Relaxed structures from a DFT study of Sn(NMe2)4 adsorbed on hydroxylated monoclinic HfO2(-111), with 2.3 terminal OH, 2.3 bridging OH and 2.3 H2O per nm²

They can include metastable forms and reference structures, such as a clean host or a free molecule. Learned potentials proposed many of the starting structures, and made any amorphous part.

A slab (C8H48Hf36N4O84Sn), relaxed in r2SCAN+rVV10 with the first 54 atoms held:
181
Lattice="11.8704 0 0 -4.9449 11.0328 0 0 0 35" pbc="T T F"
H 5.781 0.335 5.001
H 0.175 4.016 5.002
H 6.436 7.677 5
H 2.74 1.61 5.149
H 3.403 8.965 5.148
O 3.085 2.509 5.249
H 2.27 3.106 5.204
H 9.008 5.277 5.155
H 8.532 6.772 5.204
O 3.746 9.864 5.249
H 2.93 10.46 5.204
O -2.521 6.178 5.25
O 6.57 0.337 5.549
O 7.226 7.679 5.548
O 0.965 4.016 5.55
H 7.351 2.435 5.778
H 1.745 6.111 5.779
H -3.86 9.795 5.774
O 7.866 3.129 6.224
O 2.26 6.805 6.224
O -3.345 10.486 6.223
O 10.631 0.476 6.784
O 5.026 4.154 6.785
O -0.58 7.831 6.784
O 4.208 0.469 6.934
O -1.397 4.146 6.936
O 4.867 7.824 6.936
Hf 9.511 2.274 7.338
Hf 3.906 5.952 7.338
Hf -1.699 9.63 7.337
Hf 3.778 2.548 7.42
Hf -1.828 6.225 7.42
Hf 4.438 9.903 7.42
O 8.237 0.675 7.487
O 2.632 4.353 7.487
O -2.974 8.031 7.483
Hf 6.253 0.118 7.598
O 1.75 1.951 7.561
Hf 0.649 3.796 7.598
O 8.016 5.628 7.565
Hf 6.913 7.473 7.598
O 2.41 9.307 7.561
Hf 0.501 0.396 7.899
Hf 6.766 4.074 7.9
Hf 1.161 7.751 7.899
O 5.815 2.093 8.199
O 0.21 5.771 8.199
O 6.476 9.449 8.198
O -0.583 2.231 8.48
O 5.682 5.909 8.48
O 0.077 9.586 8.479
O 8.479 3.11 8.806
O 2.873 6.789 8.806
O -2.731 10.466 8.805
O 3.741 2.837 9.457
O -1.872 6.512 9.459
O 4.394 10.195 9.461
O 6.619 0.157 9.839
O 1.009 3.848 9.849
O 7.277 7.513 9.84
O 0.2 0.291 10.026
O 6.471 3.965 10.023
O 0.869 7.646 10.018
Hf 5.468 1.99 10.358
Hf -0.151 5.672 10.359
Hf 6.124 9.353 10.36
O 4.211 0.412 10.623
O -1.401 4.092 10.625
Hf 5.999 5.965 10.611
O 4.867 7.769 10.609
Hf 0.393 9.644 10.615
Hf -0.273 2.299 10.661
O 9.641 1.675 10.806
Hf 8.517 3.473 10.825
O 4.034 5.362 10.798
Hf 2.91 7.168 10.801
O -1.57 9.039 10.787
Hf -2.704 10.839 10.802
Hf 8.394 0.094 11.04
Hf 2.791 3.772 11.025
Hf -2.814 7.46 11.036
O 1.776 1.805 11.372
O 8.034 5.473 11.398
O 2.429 9.157 11.4
O 7.234 1.928 11.58
O 1.625 5.623 11.591
O -3.982 9.293 11.569
O 4.526 2.936 11.93
O -1.067 6.639 11.928
O 5.173 10.281 11.946
O 5.986 6.287 12.629
O 0.395 9.939 12.638
O -0.277 2.6 12.676
O 3.214 7.216 12.933
O -2.382 10.878 12.928
O 8.836 3.514 12.981
O 2.443 3.665 13.162
O -3.18 7.363 13.165
O 3.089 11.016 13.193
Hf 1.466 1.681 13.49
Hf 7.729 5.361 13.503
Hf 2.138 9.048 13.528
Hf 7.603 1.953 13.804
Hf 1.966 5.629 13.751
Hf -3.627 9.309 13.797
O 0.236 0.108 13.897
O 5.604 1.4 13.869
O 6.495 3.802 13.9
O -0.008 5.086 13.89
O 6.251 8.746 13.891
Hf 4.465 3.201 13.96
Hf -1.145 6.902 13.974
O 0.93 7.477 14.008
Hf 5.128 10.571 13.983
Hf 4.979 7.163 14.096
Hf -0.622 10.848 14.088
Hf -1.273 3.516 14.278
O 9.628 1.586 14.532
O 3.976 5.301 14.516
O 9.47 5.34 14.54
O -1.588 8.991 14.503
O 3.232 1.613 14.618
O 3.867 8.963 14.652
O 0.529 2.617 15.119
O 6.639 6.326 15.195
O 1.054 10.034 15.204
H 1.036 3.354 15.506
H 7.15 7.054 15.601
H 1.556 10.783 15.584
O 7.22 1.619 15.848
O 1.629 5.093 15.839
O -3.974 8.957 15.844
O -0.771 6.865 16.131
H 5.927 2.602 16.205
O 5.142 3.232 16.167
H 5.535 4.114 16.235
H 6.607 9.881 16.198
O 5.792 10.48 16.182
H 2.449 4.965 16.334
H -0.567 7.79 16.311
H 11.075 0.338 16.351
H 8.015 1.601 16.39
H 1.54 7.789 16.426
H -3.179 8.956 16.384
H 8.487 3.841 16.738
N -1.262 3.969 16.719
H 9.118 5.49 16.79
H 3.481 6.511 16.999
C 9.283 4.479 17.148
H -0.114 2.257 17.236
H 10.001 2.027 17.298
H 1.997 2.896 17.297
Sn 0.202 5.527 17.439
N 1.664 7.52 17.403
H 3.658 8.243 17.358
C -1.053 2.733 17.502
C 3.11 7.33 17.616
H 0.167 8.902 17.967
H -1.804 7.87 18.069
H 1.818 9.53 18.077
H 9.187 4.462 18.239
C 1.192 8.645 18.227
C 2.173 3.234 18.319
H 3.26 3.196 18.477
N 1.675 4.573 18.548
H -1.058 2.928 18.581
H 3.292 7.08 18.659
H 1.721 2.487 18.996
H -2.904 6.847 18.988
C -1.887 7.277 18.979
N -0.86 6.266 19.054
H 1.21 8.35 19.276
H -1.824 7.966 19.837
C 2.047 5.048 19.859
H 3.143 5.125 19.947
H 1.618 6.031 20.056
H -0.402 4.563 20.198
C -1.071 5.423 20.209
H -2.105 5.04 20.261
H 1.716 4.378 20.671
H -0.891 5.971 21.148

A slab (C8H48Hf36N4O84Sn), relaxed in r2SCAN+rVV10 with the first 54 atoms held:
181
Lattice="11.8704 0 0 -4.9449 11.0328 0 0 0 35" pbc="T T F"
H 5.781 0.335 5.001
H 0.175 4.016 5.002
H 6.436 7.677 5
H 2.74 1.61 5.149
H 3.403 8.965 5.148
O 3.085 2.509 5.249
H 2.27 3.106 5.204
H 9.008 5.277 5.155
H 8.532 6.772 5.204
O 3.746 9.864 5.249
H 2.93 10.46 5.204
O -2.521 6.178 5.25
O 6.57 0.337 5.549
O 7.226 7.679 5.548
O 0.965 4.016 5.55
H 7.351 2.435 5.778
H 1.745 6.111 5.779
H -3.86 9.795 5.774
O 7.866 3.129 6.224
O 2.26 6.805 6.224
O -3.345 10.486 6.223
O 10.631 0.476 6.784
O 5.026 4.154 6.785
O -0.58 7.831 6.784
O 4.208 0.469 6.934
O -1.397 4.146 6.936
O 4.867 7.824 6.936
Hf 9.511 2.274 7.338
Hf 3.906 5.952 7.338
Hf -1.699 9.63 7.337
Hf 3.778 2.548 7.42
Hf -1.828 6.225 7.42
Hf 4.438 9.903 7.42
O 8.237 0.675 7.487
O 2.632 4.353 7.487
O -2.974 8.031 7.483
Hf 6.253 0.118 7.598
O 1.75 1.951 7.561
Hf 0.649 3.796 7.598
O 8.016 5.628 7.565
Hf 6.913 7.473 7.598
O 2.41 9.307 7.561
Hf 0.501 0.396 7.899
Hf 6.766 4.074 7.9
Hf 1.161 7.751 7.899
O 5.815 2.093 8.199
O 0.21 5.771 8.199
O 6.476 9.449 8.198
O -0.583 2.231 8.48
O 5.682 5.909 8.48
O 0.077 9.586 8.479
O 8.479 3.11 8.806
O 2.873 6.789 8.806
O -2.731 10.466 8.805
O 4.397 10.181 9.445
O 3.746 2.858 9.473
O -1.868 6.526 9.453
O 6.62 0.171 9.837
O 1.018 3.848 9.849
O 7.274 7.511 9.838
O 0.206 0.299 10.024
O 6.47 3.97 10.029
O 0.856 7.637 10.015
Hf 6.137 9.337 10.334
Hf 5.458 2.003 10.372
Hf -0.142 5.671 10.352
O 4.206 0.419 10.584
Hf -0.269 2.306 10.646
O -1.41 4.096 10.591
O 4.872 7.758 10.622
Hf 0.392 9.644 10.603
Hf 5.991 5.974 10.662
O 9.641 1.681 10.816
Hf 8.511 3.486 10.803
O 4.04 5.353 10.823
Hf 2.909 7.153 10.814
O -1.562 9.043 10.812
Hf -2.701 10.849 10.805
Hf 8.389 0.095 11.007
Hf -2.821 7.463 11.027
Hf 2.793 3.774 11.058
O 1.784 1.816 11.388
O 8.031 5.487 11.387
O 2.42 9.135 11.367
O 7.227 1.948 11.6
O 1.628 5.618 11.591
O -3.976 9.295 11.553
O -1.095 6.614 11.919
O 5.172 10.235 11.896
O 4.539 2.921 11.99
O -0.222 2.709 12.636
O 0.425 10.036 12.608
O 5.989 6.261 12.704
O 8.801 3.569 12.949
O -2.345 10.909 12.922
O 3.24 7.218 12.982
O 3.062 10.999 13.091
O 2.452 3.686 13.209
O -3.193 7.376 13.17
Hf 1.47 1.721 13.494
Hf 7.734 5.352 13.497
Hf 2.138 9.064 13.497
O 0.247 0.131 13.696
Hf 7.63 1.903 13.785
Hf 1.962 5.636 13.798
Hf -3.587 9.346 13.78
O -0.021 5.088 13.901
Hf -1.14 6.926 13.933
O 0.898 7.492 13.857
Hf 5.165 10.586 13.875
O 5.646 1.42 14.045
Hf 4.497 3.23 14.047
O 6.316 8.738 14.032
O 6.544 3.769 14.1
Hf -0.595 10.854 14.089
O 9.725 1.552 14.17
Hf -1.335 3.535 14.167
Hf 4.942 7.23 14.234
O -1.553 8.98 14.445
O 3.229 1.623 14.618
O 4.001 5.3 14.576
O -2.394 5.402 14.582
O 3.878 9.068 14.592
O 0.347 2.58 15.201
O 6.707 6.217 15.233
O 1.05 9.978 15.18
H 1.632 10.696 15.541
H 7.21 6.97 15.577
O 7.718 1.014 15.74
H 0.832 3.268 15.685
O 1.517 5.345 15.849
O -3.785 9.486 15.85
H 8.517 0.525 15.964
H 11.198 0.847 15.96
O 9.251 3.282 16.076
O -0.492 6.984 16.148
H 6.761 10.415 16.141
O 5.923 10.969 16.063
H 8.811 2.406 16.179
H 0.282 6.334 16.174
H -0.087 7.863 16.185
H -2.958 9.478 16.337
H 2.275 5.449 16.427
H 2.643 7.178 16.444
N 4.726 3.363 16.518
H 8.615 3.949 16.466
N 4.767 7.252 16.592
H 5.334 1.361 16.679
H 6.646 2.509 16.825
H 2.639 3.744 16.767
H 8.574 6.537 16.752
H 3.126 2.066 16.861
H 3.309 8.7 16.977
C 5.612 2.336 17.087
C 3.413 3.081 17.139
Sn 5.518 5.272 17.13
C 3.421 7.617 17.063
H 6.716 8.027 17.082
H 5.388 9.167 17.205
C 5.672 8.129 17.372
N 7.54 4.891 17.638
C 8.524 5.98 17.684
H -2.348 5.549 17.815
H 3.268 7.334 18.107
H 5.507 2.281 18.177
H 3.47 3.142 18.228
H 5.573 7.926 18.446
H 8.358 6.681 18.515
H 8.546 3.319 18.63
H 2.704 5.094 18.677
C 7.749 4.047 18.828
H 6.85 3.506 19.107
N 4.77 5.352 19.077
C 3.389 5.283 19.503
H 8.057 4.636 19.698
H 6.595 6.125 19.79
H 3.067 6.225 19.977
C 5.588 5.901 20.136
H 3.229 4.486 20.248
H 5.162 6.839 20.531
H 5.679 5.208 20.989

A slab (C8H48Hf36N4O84Sn), relaxed in r2SCAN+rVV10 with the first 54 atoms held:
181
Lattice="11.8704 0 0 -4.9449 11.0328 0 0 0 35" pbc="T T F"
H 5.781 0.335 5.001
H 0.175 4.016 5.002
H 6.436 7.677 5
H 2.74 1.61 5.149
H 3.403 8.965 5.148
O 3.085 2.509 5.249
H 2.27 3.106 5.204
H 9.008 5.277 5.155
H 8.532 6.772 5.204
O 3.746 9.864 5.249
H 2.93 10.46 5.204
O -2.521 6.178 5.25
O 6.57 0.337 5.549
O 7.226 7.679 5.548
O 0.965 4.016 5.55
H 7.351 2.435 5.778
H 1.745 6.111 5.779
H -3.86 9.795 5.774
O 7.866 3.129 6.224
O 2.26 6.805 6.224
O -3.345 10.486 6.223
O 10.631 0.476 6.784
O 5.026 4.154 6.785
O -0.58 7.831 6.784
O 4.208 0.469 6.934
O -1.397 4.146 6.936
O 4.867 7.824 6.936
Hf 9.511 2.274 7.338
Hf 3.906 5.952 7.338
Hf -1.699 9.63 7.337
Hf 3.778 2.548 7.42
Hf -1.828 6.225 7.42
Hf 4.438 9.903 7.42
O 8.237 0.675 7.487
O 2.632 4.353 7.487
O -2.974 8.031 7.483
Hf 6.253 0.118 7.598
O 1.75 1.951 7.561
Hf 0.649 3.796 7.598
O 8.016 5.628 7.565
Hf 6.913 7.473 7.598
O 2.41 9.307 7.561
Hf 0.501 0.396 7.899
Hf 6.766 4.074 7.9
Hf 1.161 7.751 7.899
O 5.815 2.093 8.199
O 0.21 5.771 8.199
O 6.476 9.449 8.198
O -0.583 2.231 8.48
O 5.682 5.909 8.48
O 0.077 9.586 8.479
O 8.479 3.11 8.806
O 2.873 6.789 8.806
O -2.731 10.466 8.805
O 3.735 2.843 9.459
O -1.867 6.512 9.455
O 4.399 10.202 9.464
O 6.62 0.167 9.842
O 1.007 3.836 9.841
O 7.279 7.512 9.84
O 0.206 0.299 10.027
O 6.47 3.963 10.02
O 0.863 7.645 10.019
Hf 5.464 1.996 10.36
Hf -0.137 5.663 10.351
Hf 6.116 9.354 10.366
O 4.202 0.419 10.6
O -1.397 4.087 10.622
Hf 6.001 5.962 10.612
O 4.87 7.767 10.614
Hf 0.395 9.646 10.607
Hf -0.275 2.302 10.666
O 9.645 1.68 10.817
Hf 8.518 3.475 10.821
O 4.037 5.361 10.794
Hf 2.905 7.159 10.805
O -1.567 9.038 10.808
Hf -2.704 10.851 10.799
Hf 8.396 0.099 11.047
Hf 2.785 3.782 11.034
Hf -2.815 7.45 11.022
O 1.754 1.818 11.403
O 8.041 5.462 11.394
O 2.442 9.158 11.382
O 7.239 1.942 11.585
O 1.624 5.608 11.568
O -3.976 9.297 11.563
O 4.514 2.95 11.929
O -1.085 6.587 11.93
O 5.185 10.295 11.954
O 6.012 6.273 12.624
O 0.419 10.002 12.603
O -0.29 2.625 12.71
O 3.238 7.204 12.927
O -2.395 10.909 12.917
O 8.852 3.531 13.005
O -3.173 7.345 13.142
O 2.426 3.68 13.191
O 3.092 11.018 13.188
Hf 1.456 1.699 13.522
Hf 7.745 5.367 13.517
Hf 2.146 9.053 13.495
O 0.891 7.498 13.746
O 5.587 1.407 13.815
Hf 7.592 1.94 13.816
Hf 1.994 5.65 13.792
O 6.27 8.737 13.847
Hf -3.618 9.303 13.753
O 6.515 3.798 13.929
Hf -1.123 6.92 13.937
O 0.255 0.115 13.954
Hf 4.465 3.215 13.959
O 0.01 5.095 14.026
Hf 5.141 10.564 14.008
Hf -0.627 10.868 14.048
Hf 4.997 7.16 14.084
Hf -1.305 3.501 14.287
O -1.583 8.993 14.423
O 9.623 1.567 14.547
O 4.044 5.278 14.469
O 3.219 1.622 14.628
O -2.382 5.369 14.625
O 3.869 8.953 14.618
O 0.493 2.685 15.208
O 6.664 6.339 15.186
O 1.006 9.995 15.179
H 1.015 3.428 15.545
H 7.193 7.088 15.545
H 1.506 10.747 15.566
O 7.121 1.532 15.804
O -3.896 8.736 15.775
O 1.783 5.683 15.867
H 0.021 8.209 15.977
H 5.896 2.489 16.147
O -0.293 7.297 16.097
H 6.592 9.542 16.074
O 5.807 10.16 16.125
O 5.122 3.155 16.166
H 5.541 4.024 16.246
H 0.539 6.736 16.157
H 2.629 5.677 16.324
H -3.075 8.717 16.275
H 7.774 1.402 16.528
H 8.634 5.157 16.64
H 7.948 3.528 16.75
H 6.137 10.853 16.776
H 1.212 1.693 16.927
N 10.068 3.633 16.89
H -1.003 5.568 16.94
C 8.715 4.195 17.145
H 1.661 0.037 17.322
H 0.187 4.304 17.279
C -0.844 4.619 17.441
H 4.183 10.157 17.577
C 1.19 0.948 17.717
H 2.436 10.288 17.739
N -0.186 0.633 18.096
N 8.402 1.024 18.174
H 8.537 4.367 18.216
C 3.392 10.597 18.18
Sn 10.189 2.02 18.253
H -0.999 4.787 18.515
H 6.357 1.17 18.569
H 1.792 1.288 18.57
H 7.168 9.746 18.816
H 7.247 2.653 18.877
C 7.3 1.568 18.961
H 3.431 10.18 19.198
C 6.714 10.678 19.175
H 5.694 10.455 19.485
H 7.364 1.3 20.026
H 0.63 2.353 20.059
N 10.439 2.77 20.142
H -4.595 11.013 20.057
H 0.262 4.056 20.38
H 8.487 3.468 20.509
C -0.067 3.02 20.567
H 9.725 4.737 20.582
C 9.517 3.675 20.796
H 0.029 2.839 21.647
H 9.586 3.548 21.885

A slab (C8H48Hf36N4O84Sn), relaxed in r2SCAN+rVV10 with the first 54 atoms held:
181
Lattice="11.8704 0 0 -4.9449 11.0328 0 0 0 35" pbc="T T F"
H 5.781 0.335 5.001
H 0.175 4.016 5.002
H 6.436 7.677 5
H 2.74 1.61 5.149
H 3.403 8.965 5.148
O 3.085 2.509 5.249
H 2.27 3.106 5.204
H 9.008 5.277 5.155
H 8.532 6.772 5.204
O 3.746 9.864 5.249
H 2.93 10.46 5.204
O -2.521 6.178 5.25
O 6.57 0.337 5.549
O 7.226 7.679 5.548
O 0.965 4.016 5.55
H 7.351 2.435 5.778
H 1.745 6.111 5.779
H -3.86 9.795 5.774
O 7.866 3.129 6.224
O 2.26 6.805 6.224
O -3.345 10.486 6.223
O 10.631 0.476 6.784
O 5.026 4.154 6.785
O -0.58 7.831 6.784
O 4.208 0.469 6.934
O -1.397 4.146 6.936
O 4.867 7.824 6.936
Hf 9.511 2.274 7.338
Hf 3.906 5.952 7.338
Hf -1.699 9.63 7.337
Hf 3.778 2.548 7.42
Hf -1.828 6.225 7.42
Hf 4.438 9.903 7.42
O 8.237 0.675 7.487
O 2.632 4.353 7.487
O -2.974 8.031 7.483
Hf 6.253 0.118 7.598
O 1.75 1.951 7.561
Hf 0.649 3.796 7.598
O 8.016 5.628 7.565
Hf 6.913 7.473 7.598
O 2.41 9.307 7.561
Hf 0.501 0.396 7.899
Hf 6.766 4.074 7.9
Hf 1.161 7.751 7.899
O 5.815 2.093 8.199
O 0.21 5.771 8.199
O 6.476 9.449 8.198
O -0.583 2.231 8.48
O 5.682 5.909 8.48
O 0.077 9.586 8.479
O 8.479 3.11 8.806
O 2.873 6.789 8.806
O -2.731 10.466 8.805
O -1.858 6.548 9.449
O 3.76 2.885 9.461
O 4.407 10.226 9.46
O 1.021 3.852 9.848
O 7.281 7.528 9.829
O 6.633 0.186 9.851
O 0.198 0.298 10.03
O 6.47 3.969 10.029
O 0.861 7.651 10.018
Hf -0.137 5.674 10.349
Hf 5.458 2.001 10.366
Hf 6.124 9.352 10.353
O 4.195 0.412 10.519
O 4.857 7.762 10.539
O -1.402 4.092 10.559
Hf 5.998 5.98 10.615
Hf 0.392 9.663 10.609
Hf -0.267 2.312 10.667
Hf 8.528 3.496 10.804
Hf 2.907 7.171 10.799
Hf -2.704 10.858 10.797
O 9.652 1.68 10.86
O 4.061 5.358 10.874
O -1.549 9.046 10.852
Hf 8.395 0.098 11.05
Hf -2.82 7.473 11.024
Hf 2.792 3.773 11.051
O 1.779 1.825 11.357
O 8.04 5.5 11.356
O 2.424 9.166 11.368
O 7.247 1.964 11.615
O 1.635 5.629 11.572
O -3.979 9.303 11.562
O -1.128 6.547 11.921
O 4.47 2.806 11.968
O 5.128 10.171 11.963
O 6.08 6.474 12.62
O 0.469 10.168 12.603
O -0.218 2.714 12.671
O 3.276 7.266 12.928
O -2.34 10.934 12.906
O 8.894 3.623 12.951
O 8.017 0.019 13.19
O 2.447 3.714 13.206
O -3.177 7.404 13.177
Hf 1.488 1.713 13.474
Hf 7.788 5.396 13.452
Hf 2.164 9.092 13.482
O 0.187 0.147 13.621
O 6.432 3.881 13.594
O 0.872 7.55 13.611
Hf 7.627 2.071 13.751
Hf 2 5.699 13.768
Hf -3.595 9.396 13.778
Hf -1.112 6.967 13.922
Hf 4.502 3.27 14.005
Hf 5.133 10.611 13.976
O 0.061 5.135 14.057
Hf 4.994 7.2 14.098
Hf -0.593 10.902 14.089
O 5.747 1.451 14.187
O 6.357 8.748 14.193
Hf -1.258 3.575 14.274
O 9.585 1.581 14.4
O 4.056 5.323 14.425
O -1.545 9.012 14.399
O 3.262 1.637 14.571
O -2.38 5.434 14.596
O 3.879 9.001 14.632
O 0.498 2.506 15.167
O 6.631 6.084 15.235
O 0.99 9.869 15.203
H 7.098 6.803 15.682
H 0.992 3.068 15.772
O 7.753 3.191 15.751
O 1.799 6.07 15.816
O -3.616 9.987 15.78
H 1.529 10.416 15.784
H 10.963 0.784 16.11
H 8.688 3.168 16.102
H 0.487 6.689 16.094
O -0.425 7.18 16.079
H -0.179 8.119 16.071
H 6.829 10.48 16.14
O 5.883 10.858 16.11
H -3.129 7.377 16.211
O 10.259 3.557 16.33
N 4.923 3.227 16.384
H 2.503 6.376 16.39
H 4.37 6.383 16.431
H -2.891 9.747 16.358
H 4.43 1.19 16.571
H 6.182 1.53 16.632
H 3.282 4.558 16.582
H 9.279 5.293 16.611
H -1.092 2.924 16.829
C 5.2 1.882 16.934
H 2.914 2.852 16.863
C 3.659 3.643 17.024
Sn 6.653 4.412 17.087
H 5.207 7.833 17.082
C 8.561 7.088 17.246
C 4.745 6.859 17.343
N 8.695 5.627 17.386
H 7.575 7.426 17.563
H -2.552 7.602 17.84
H 5.146 1.881 18.026
H 8.67 2.236 17.972
N 5.623 5.95 18.023
H 3.865 7.103 17.962
H 3.767 3.786 18.104
C 9.424 5.298 18.626
H -1.457 5.764 18.588
H 9.536 4.225 18.716
H 7.451 1.246 18.784
C 7.979 2.217 18.816
N 7.073 3.337 18.794
C 6.02 6.463 19.314
H 6.431 7.485 19.262
H 8.876 5.672 19.489
H 8.581 2.215 19.739
H 5.366 4.022 19.814
H 6.772 5.822 19.773
C 6.153 3.274 19.904
H 5.664 2.286 19.987
H 5.161 6.506 20.002
H 6.67 3.444 20.864

A slab (H24Hf36O84), relaxed in r2SCAN+rVV10 with the first 54 atoms held:
144
Lattice="11.8704 0 0 -4.9449 11.0328 0 0 0 28" pbc="T T F"
H 5.781 0.335 5.001
H 0.175 4.016 5.002
H 6.436 7.677 5
H 2.74 1.61 5.149
H 3.403 8.965 5.148
O 3.085 2.509 5.249
H 2.27 3.106 5.204
H 9.008 5.277 5.155
O -2.521 6.178 5.25
H 8.532 6.772 5.204
O 3.746 9.864 5.249
H 2.93 10.46 5.204
O 6.57 0.337 5.549
O 0.965 4.016 5.55
O 7.226 7.679 5.548
H 7.351 2.435 5.778
H 1.745 6.111 5.779
H -3.86 9.795 5.774
O 7.866 3.129 6.224
O 2.26 6.805 6.224
O -3.345 10.486 6.223
O 10.631 0.476 6.784
O 5.026 4.154 6.785
O -0.58 7.831 6.784
O 4.208 0.469 6.934
O -1.397 4.146 6.936
O 4.867 7.824 6.936
Hf 9.511 2.274 7.338
Hf 3.906 5.952 7.338
Hf -1.699 9.63 7.337
Hf 3.778 2.548 7.42
Hf -1.828 6.225 7.42
Hf 4.438 9.903 7.42
O 8.237 0.675 7.487
O 2.632 4.353 7.487
O -2.974 8.031 7.483
Hf 6.253 0.118 7.598
O 1.75 1.951 7.561
Hf 0.649 3.796 7.598
O 8.016 5.628 7.565
Hf 6.913 7.473 7.598
O 2.41 9.307 7.561
Hf 0.501 0.396 7.899
Hf 6.766 4.074 7.9
Hf 1.161 7.751 7.899
O 5.815 2.093 8.199
O 0.21 5.771 8.199
O 6.476 9.449 8.198
O -0.583 2.231 8.48
O 5.682 5.909 8.48
O 0.077 9.586 8.479
O 8.479 3.11 8.806
O 2.873 6.789 8.806
O -2.731 10.466 8.805
O 3.742 2.84 9.46
O -1.871 6.52 9.457
O 4.392 10.194 9.456
O 6.621 0.163 9.836
O 1.005 3.838 9.837
O 7.277 7.511 9.839
O 0.203 0.295 10.023
O 6.471 3.965 10.021
O 0.86 7.646 10.017
Hf 5.477 1.985 10.339
Hf -0.149 5.672 10.358
Hf 6.124 9.346 10.35
O 4.213 0.418 10.607
O -1.404 4.089 10.616
Hf 5.999 5.964 10.619
O 4.871 7.761 10.623
Hf 0.393 9.642 10.62
Hf -0.273 2.293 10.651
O 9.639 1.682 10.822
Hf 8.512 3.483 10.821
O 4.036 5.352 10.797
Hf 2.903 7.155 10.812
O -1.562 9.04 10.815
Hf -2.701 10.847 10.807
Hf 8.389 0.096 11.041
Hf 2.765 3.785 11.019
Hf -2.819 7.457 11.035
O 1.778 1.808 11.386
O 8.03 5.476 11.405
O 2.427 9.146 11.395
O 7.229 1.941 11.589
O 1.62 5.616 11.563
O -3.973 9.303 11.558
O 4.54 2.944 11.928
O -1.09 6.604 11.933
O 5.169 10.276 11.914
O 5.988 6.245 12.645
O 0.413 10.004 12.633
O -0.238 2.649 12.658
O 3.232 7.194 12.949
O -2.36 10.914 12.943
O 8.815 3.559 12.991
O 2.437 3.681 13.151
O -3.181 7.367 13.158
O 3.063 10.995 13.177
Hf 1.473 1.711 13.52
Hf 7.734 5.381 13.544
Hf 2.148 9.04 13.525
O 0.255 0.116 13.846
Hf 7.624 1.936 13.828
Hf 1.984 5.626 13.813
O 0.895 7.487 13.84
Hf -3.615 9.321 13.789
Hf 4.502 3.223 13.884
O -0.004 5.082 13.947
O 6.271 8.734 13.854
Hf 5.142 10.551 13.932
O 5.63 1.415 13.956
Hf -1.132 6.925 13.959
O 6.519 3.788 14.052
Hf 4.996 7.155 14.114
Hf -0.608 10.858 14.097
Hf -1.297 3.508 14.196
O 9.702 1.529 14.296
O 4.041 5.247 14.488
O -1.578 8.988 14.481
O 3.254 1.678 14.631
O -2.392 5.397 14.616
O 3.886 8.957 14.64
O 0.423 2.607 15.193
O 6.681 6.383 15.193
O 1.037 9.985 15.202
H 7.183 7.122 15.588
H 1.546 10.684 15.646
H 0.917 3.262 15.71
O -3.968 9.031 15.831
O 7.579 1.579 15.89
O 1.693 5.472 15.865
O 5.81 10.628 16.136
H 11.149 0.479 16.199
H 8.265 0.983 16.212
H 0.375 6.372 16.198
O -0.451 6.952 16.152
H 6.592 9.999 16.196
H 8.785 2.76 16.265
O 9.571 3.379 16.257
H -0.123 7.856 16.263
H 9.236 4.267 16.443
H 2.492 5.489 16.398
H -3.18 9.018 16.383
